Relaxed structures from a DFT study of Se on Si's site next to Zn on Si's site in Si (Fd-3m)

They can include metastable forms, forms that only their symmetry keeps from distorting, and reference structures, such as a clean host or a free molecule. Many lattices were held, and may come from another functional. Learned potentials proposed many of the starting structures, and made any amorphous part.

A supercell with the defect (1 Se, 214 Si and 1 Zn atoms), relaxed in r2SCAN:
216
Lattice="16.3327 0 0 0 0 16.3327 0 -16.3327 0" pbc="T T T"
Si 0.683 -15.652 0.688
Si 6.122 -15.652 0.678
Si 11.568 -15.653 0.684
Si 3.405 -12.929 0.682
Si 8.846 -12.93 0.682
Si 14.292 -12.93 0.683
Si 0.683 -10.21 0.678
Si 6.124 -10.207 0.681
Si 11.569 -10.207 0.681
Si 3.403 -7.485 0.684
Si 8.846 -7.486 0.682
Si 14.29 -7.484 0.678
Si 0.681 -4.764 0.684
Si 6.124 -4.765 0.684
Si 11.567 -4.767 0.682
Si 3.403 -2.042 0.684
Si 8.848 -2.043 0.68
Si 14.29 -2.045 0.688
Si 4.765 -14.292 2.041
Si 10.208 -14.29 2.043
Si 15.652 -14.289 2.044
Si 2.043 -11.561 2.036
Si 7.485 -11.568 2.042
Si 12.93 -11.569 2.042
Si 15.654 -8.853 2.035
Si 4.765 -8.845 2.043
Si 10.208 -8.846 2.042
Si 2.044 -6.124 2.045
Si 7.484 -6.125 2.043
Si 12.931 -6.126 2.041
Si 4.764 -3.404 2.045
Si 10.2 -3.404 2.036
Si 15.654 -3.404 2.047
Si 2.043 -0.682 2.047
Si 7.491 -0.68 2.037
Si 12.929 -0.68 2.044
Si 3.406 -15.652 3.404
Si 8.849 -15.652 3.405
Si 14.298 -15.659 3.406
Si 0.684 -12.918 3.39
Si 6.125 -12.93 3.403
Si 11.57 -12.931 3.403
Si 3.404 -10.205 3.403
Si 8.846 -10.207 3.403
Si 14.29 -10.211 3.404
Si 0.678 -7.494 3.394
Si 6.122 -7.483 3.406
Si 11.568 -7.486 3.402
Si 3.395 -4.756 3.412
Si 8.843 -4.765 3.404
Si 14.29 -4.768 3.403
Si 0.683 -2.045 3.41
Si 6.132 -2.039 3.395
Si 11.556 -2.045 3.39
Si 2.041 -14.272 4.744
Si 12.911 -3.401 4.742
Si 7.486 -14.292 4.763
Si 12.935 -14.295 4.761
Si 4.766 -11.566 4.762
Si 10.209 -11.569 4.762
Si 15.658 -11.571 4.765
Si 2.044 -8.842 4.763
Si 7.485 -8.845 4.762
Si 12.931 -8.846 4.762
Si 4.761 -6.121 4.766
Si 10.206 -6.126 4.762
Si 15.66 -6.133 4.754
Si 2.038 -3.399 4.783
Si 7.482 -3.404 4.764
Si 4.771 -0.688 4.756
Si 10.211 -0.684 4.766
Si 15.655 -0.683 4.772
Si 0.718 -15.652 6.102
Si 6.123 -15.652 6.121
Si 11.575 -15.648 6.13
Si 3.408 -12.93 6.12
Si 8.845 -12.928 6.122
Si 14.287 -12.935 6.13
Si 0.681 -10.204 6.124
Si 6.124 -10.205 6.124
Si 11.567 -10.207 6.122
Si 3.395 -7.475 6.132
Si 8.844 -7.485 6.124
Si 14.29 -7.484 6.12
Si 0.652 -4.763 6.125
Si 6.115 -4.756 6.132
Si 11.569 -4.769 6.12
Si 14.289 -2.078 6.101
Si 3.4 -2.015 6.128
Si 8.843 -2.042 6.125
Si 4.784 -14.272 7.487
Si 10.204 -14.292 7.484
Si 15.693 -14.293 7.469
Si 2.05 -11.563 7.477
Si 7.492 -11.561 7.484
Si 12.932 -11.563 7.484
Si 10.201 -8.852 7.484
Si 4.765 -8.842 7.483
Si 15.655 -8.84 7.483
Si 2.039 -6.103 7.489
Si 7.483 -6.124 7.483
Si 12.912 -6.143 7.487
Si 4.745 -3.399 7.489
Si 10.204 -3.409 7.478
Si 15.621 -3.41 7.474
Si 7.48 -0.682 7.485
Si 12.934 -0.717 7.47
Si 2.05 -0.648 7.477
Zn 0.8 -2.163 8.729
Si 3.426 -15.651 8.81
Si 8.84 -15.652 8.844
Si 14.222 -15.579 8.8
Si 0.682 -12.915 8.845
Si 6.138 -12.918 8.843
Si 11.559 -12.919 8.837
Si 3.404 -10.204 8.846
Si 8.85 -10.21 8.845
Si 14.291 -10.2 8.843
Si 0.684 -7.478 8.843
Si 6.134 -7.494 8.849
Si 11.557 -7.498 8.843
Si 8.843 -4.764 8.847
Si 14.292 -4.785 8.808
Si 6.117 -2.045 8.845
Si 11.556 -2.042 8.846
Si 3.402 -4.763 8.876
Si 2.059 -14.293 10.167
Si 7.484 -14.289 10.208
Si 12.905 -14.265 10.23
Si 4.762 -11.571 10.202
Si 10.206 -11.565 10.211
Si 15.655 -11.556 10.205
Si 7.493 -8.853 10.207
Si 2.044 -8.84 10.205
Si 12.93 -8.842 10.207
Si 4.774 -6.133 10.2
Si 10.211 -6.122 10.203
Si 15.657 -6.114 10.203
Si 2.054 -3.41 10.24
Si 7.48 -3.404 10.206
Si 12.935 -3.418 10.169
Si 4.755 -0.683 10.205
Si 10.196 -0.682 10.206
Se 15.616 -0.645 10.244
Si 6.121 -15.659 11.562
Si 11.55 -15.652 11.57
Si 0.727 -15.579 11.639
Si 3.398 -12.935 11.573
Si 8.844 -12.93 11.568
Si 14.291 -12.91 11.569
Si 0.684 -10.2 11.569
Si 6.123 -10.211 11.57
Si 11.57 -10.204 11.568
Si 3.407 -7.484 11.57
Si 8.85 -7.484 11.57
Si 14.299 -7.48 11.561
Si 0.719 -4.785 11.568
Si 6.124 -4.768 11.57
Si 11.575 -4.759 11.572
Si 3.427 -2.078 11.572
Si 14.218 -2.088 11.642
Si 8.839 -2.045 11.57
Si 4.767 -14.295 12.925
Si 10.201 -14.285 12.936
Si 2.043 -11.563 12.928
Si 7.485 -11.569 12.93
Si 12.925 -11.561 12.935
Si 4.765 -8.846 12.929
Si 10.209 -8.845 12.93
Si 15.653 -8.843 12.93
Si 2.041 -6.143 12.948
Si 7.487 -6.126 12.929
Si 12.935 -6.126 12.925
Si 4.785 -3.401 12.949
Si 10.204 -3.404 12.928
Si 15.691 -3.418 12.925
Si 2.057 -0.717 12.926
Si 7.483 -0.68 12.931
Si 15.63 -14.265 12.955
Si 12.903 -0.659 12.957
Si 8.843 -15.653 14.292
Si 14.29 -15.652 14.31
Si 3.397 -15.648 14.285
Si 0.69 -12.919 14.301
Si 6.124 -12.931 14.29
Si 11.567 -12.927 14.293
Si 3.405 -10.206 14.293
Si 8.846 -10.207 14.291
Si 14.292 -10.204 14.291
Si 0.685 -7.498 14.303
Si 6.125 -7.486 14.292
Si 11.57 -7.485 14.29
Si 3.407 -4.769 14.291
Si 8.846 -4.767 14.293
Si 14.287 -4.759 14.285
Si 11.557 -2.051 14.303
Si 0.681 -2.042 14.304
Si 6.137 -2.044 14.305
Si 15.657 -6.122 15.649
Si 4.761 -0.684 15.65
Si 2.043 -14.292 15.656
Si 7.484 -14.29 15.652
Si 12.924 -14.285 15.659
Si 4.765 -11.569 15.651
Si 10.206 -11.567 15.654
Si 15.649 -11.565 15.654
Si 2.043 -8.852 15.659
Si 7.486 -8.846 15.652
Si 12.93 -8.845 15.651
Si 4.765 -6.126 15.654
Si 10.209 -6.126 15.651
Si 2.049 -3.409 15.656
Si 7.492 -3.404 15.66
Si 12.932 -3.404 15.656
Si 10.204 -0.677 15.656
Si 15.654 -0.682 15.664
